Relaxed crystal structures

Rb3Ca2TaO6 (C2/m), relaxed in r2SCAN:
{"group": "C2/m", "cell": {"a": 5.885, "b": 10.187, "c": 6.692, "beta": 106.94}, "sites": [["Ta", "2a", 0, 0, 0], ["Ca", "4g", 0, 0.3334, 0], ["Rb", "2d", 0, 0.5, 0.5], ["Rb", "4h", 0, 0.17, 0.5], ["O", "4i", 0.7707, 0, 0.1758], ["O", "8j", 0.2022, 0.1441, 0.1734]]}

Rb2CaHfO4 (P2/c), relaxed in r2SCAN:
{"group": "P2/c", "cell": {"a": 6.767, "b": 6.824, "c": 5.803, "beta": 107.01}, "sites": [["Hf", "2e", 0, 0.1282, 0.25], ["Ca", "2e", 0, 0.6241, 0.25], ["Rb", "2f", 0.5, 0.3781, 0.25], ["Rb", "2f", 0.5, 0.8774, 0.25], ["O", "4g", 0.1684, 0.1063, 0.9914], ["O", "4g", 0.1792, 0.6546, 0.9537]]}

Rb5Ca2Y2TaO10 (C2/m), relaxed in r2SCAN:
{"group": "C2/m", "cell": {"a": 5.957, "b": 17.11, "c": 6.757, "beta": 107.06}, "sites": [["Ta", "2a", 0, 0, 0], ["Y", "4g", 0, 0.2007, 0], ["Ca", "4g", 0, 0.4014, 0], ["Rb", "2d", 0, 0.5, 0.5], ["Rb", "4h", 0, 0.1006, 0.5], ["Rb", "4h", 0, 0.3034, 0.5], ["O", "4i", 0.7722, 0, 0.17], ["O", "8j", 0.7311, 0.2046, 0.1824], ["O", "8j", 0.6994, 0.4132, 0.1711]]}

Rb2CaO2 (Ibam), relaxed in r2SCAN:
{"group": "Ibam", "cell": {"a": 6.385, "b": 11.077, "c": 6.261}, "sites": [["Ca", "4a", 0, 0, 0.25], ["Rb", "8j", 0.1141, 0.3446, 0], ["O", "8j", 0.1879, 0.0981, 0]]}

RbLiBaCaH6 (F-43m), relaxed in r2SCAN:
{"group": "F-43m", "cell": {"a": 8.532}, "sites": [["Ca", "4a", 0, 0, 0], ["Li", "4b", 0.5, 0.5, 0.5], ["Rb", "4c", 0.25, 0.25, 0.25], ["Ba", "4d", 0.75, 0.75, 0.75], ["H", "24f", 0.2592, 0, 0]]}

RbLiBaCaH6 (R3), relaxed in r2SCAN:
{"group": "R3", "cell": {"a": 6.054, "c": 14.753}, "sites": [["Ca", "3a", 0, 0, 0], ["Li", "3a", 0, 0, 0.4997], ["Rb", "3a", 0, 0, 0.2499], ["Ba", "3a", 0, 0, 0.7491], ["H", "9b", 0.205, 0.3452, 0.0859], ["H", "9b", 0.8169, 0.6543, 0.9136]]}

Rb2CaMgH6 (P4/mmm), relaxed in r2SCAN:
{"group": "P4/mmm", "cell": {"a": 4.34, "c": 8.514}, "sites": [["Rb", "2g", 0, 0, 0.2647], ["Ca", "1c", 0.5, 0.5, 0], ["Mg", "1d", 0.5, 0.5, 0.5], ["H", "2e", 0, 0.5, 0.5], ["H", "2f", 0, 0.5, 0], ["H", "2h", 0.5, 0.5, 0.2723]]}

Rb3Ca2NbO6 (C2/m), relaxed in HSEsol:
{"group": "C2/m", "cell": {"a": 5.83, "b": 10.089, "c": 6.606, "beta": 107}, "sites": [["Nb", "2a", 0, 0, 0], ["Ca", "4g", 0, 0.3334, 0], ["Rb", "2d", 0, 0.5, 0.5], ["Rb", "4h", 0, 0.1693, 0.5], ["O", "4i", 0.7709, 0, 0.1764], ["O", "8j", 0.2023, 0.144, 0.1741]]}

Rb2BaCa2HfO6 (C2/m), relaxed in HSEsol:
{"group": "C2/m", "cell": {"a": 5.868, "b": 10.42, "c": 6.477, "beta": 107.8}, "sites": [["Hf", "2a", 0, 0, 0], ["Ca", "4g", 0, 0.333, 0], ["Ba", "2d", 0, 0.5, 0.5], ["Rb", "4h", 0, 0.173, 0.5], ["O", "4i", 0.7573, 0, 0.1914], ["O", "8j", 0.2202, 0.1443, 0.1883]]}

Rb4BaCa3Zr2O10 (C2), relaxed in r2SCAN:
{"group": "C2", "cell": {"a": 5.995, "b": 17.099, "c": 6.631, "beta": 107.28}, "sites": [["Ca", "2a", 0, 0, 0], ["Ca", "2a", 0, 0.1976, 0], ["Ca", "2a", 0, 0.7988, 0], ["Zr", "2a", 0, 0.3995, 0], ["Zr", "2a", 0, 0.6007, 0], ["Ba", "2b", 0, 0.2993, 0.5], ["Rb", "2b", 0, 0.0943, 0.5], ["Rb", "2b", 0, 0.5044, 0.5], ["Rb", "2b", 0, 0.7001, 0.5], ["Rb", "2b", 0, 0.9069, 0.5], ["O", "4c", 0.7013, -0.0012, 0.1684], ["O", "4c", 0.7153, 0.1899, 0.1879], ["O", "4c", 0.7057, 0.8122, 0.1949], ["O", "4c", 0.7647, 0.3937, 0.1897], ["O", "4c", 0.7568, 0.6002, 0.1754]]}

Rb2BaCa2ThO6 (C2/m), relaxed in HSEsol:
{"group": "C2/m", "cell": {"a": 6.136, "b": 10.75, "c": 6.554, "beta": 107.1}, "sites": [["Th", "2a", 0, 0, 0], ["Ca", "4g", 0, 0.3348, 0], ["Ba", "2d", 0, 0.5, 0.5], ["Rb", "4h", 0, 0.1747, 0.5], ["O", "4i", 0.733, 0, 0.1998], ["O", "8j", 0.2343, 0.1527, 0.1955]]}

Rb6BaCa4Zr3O14 (C2), relaxed in r2SCAN:
{"group": "C2", "cell": {"a": 5.979, "b": 23.837, "c": 6.661, "beta": 107.2}, "sites": [["Ca", "2a", 0, 0, 0], ["Ca", "2a", 0, 0.1415, 0], ["Ca", "2a", 0, 0.714, 0], ["Ca", "2a", 0, 0.8578, 0], ["Zr", "2a", 0, 0.2859, 0], ["Zr", "2a", 0, 0.4295, 0], ["Zr", "2a", 0, 0.5726, 0], ["Ba", "2b", 0, 0.2141, 0.5], ["Rb", "2b", 0, 0.0661, 0.5], ["Rb", "2b", 0, 0.3611, 0.5], ["Rb", "2b", 0, 0.501, 0.5], ["Rb", "2b", 0, 0.6426, 0.5], ["Rb", "2b", 0, 0.7925, 0.5], ["Rb", "2b", 0, 0.9294, 0.5], ["O", "4c", 0.6996, -0.0018, 0.1734], ["O", "4c", 0.7159, 0.1359, 0.1879], ["O", "4c", 0.7062, 0.7241, 0.1947], ["O", "4c", 0.7651, 0.2817, 0.189], ["O", "4c", 0.7016, 0.8582, 0.1706], ["O", "4c", 0.7556, 0.4282, 0.1732], ["O", "4c", 0.7586, 0.5726, 0.1748]]}

Rb6BaCa4Zr3O14 (C2), relaxed in HSEsol:
{"group": "C2", "cell": {"a": 5.925, "b": 23.6, "c": 6.581, "beta": 107.28}, "sites": [["Ca", "2a", 0, 0, 0], ["Ca", "2a", 0, 0.1415, 0], ["Ca", "2a", 0, 0.7139, 0], ["Ca", "2a", 0, 0.8576, 0], ["Zr", "2a", 0, 0.286, 0], ["Zr", "2a", 0, 0.4294, 0], ["Zr", "2a", 0, 0.5723, 0], ["Ba", "2b", 0, 0.2141, 0.5], ["Rb", "2b", 0, 0.0662, 0.5], ["Rb", "2b", 0, 0.3609, 0.5], ["Rb", "2b", 0, 0.5009, 0.5], ["Rb", "2b", 0, 0.6425, 0.5], ["Rb", "2b", 0, 0.7924, 0.5], ["Rb", "2b", 0, 0.9293, 0.5], ["O", "4c", 0.6992, -0.0017, 0.1737], ["O", "4c", 0.7162, 0.1358, 0.1887], ["O", "4c", 0.7062, 0.7243, 0.1956], ["O", "4c", 0.7659, 0.2817, 0.1894], ["O", "4c", 0.7013, 0.8582, 0.1711], ["O", "4c", 0.7563, 0.4281, 0.1736], ["O", "4c", 0.7594, 0.5725, 0.1755]]}

Rb6BaCa4Zr3O14 (C2/m), relaxed in r2SCAN:
{"group": "C2/m", "cell": {"a": 5.883, "b": 24.206, "c": 6.673, "beta": 107.42}, "sites": [["Zr", "2a", 0, 0, 0], ["Ca", "4g", 0, 0.1427, 0], ["Zr", "4g", 0, 0.2869, 0], ["Ca", "4g", 0, 0.4285, 0], ["Ba", "2d", 0, 0.5, 0.5], ["Rb", "4h", 0, 0.0772, 0.5], ["Rb", "4h", 0, 0.2153, 0.5], ["Rb", "4h", 0, 0.3546, 0.5], ["O", "4i", 0.7571, 0, 0.1908], ["O", "8j", 0.7067, 0.1519, 0.1789], ["O", "8j", 0.741, 0.2811, 0.1709], ["O", "8j", 0.7205, 0.4369, 0.1886]]}
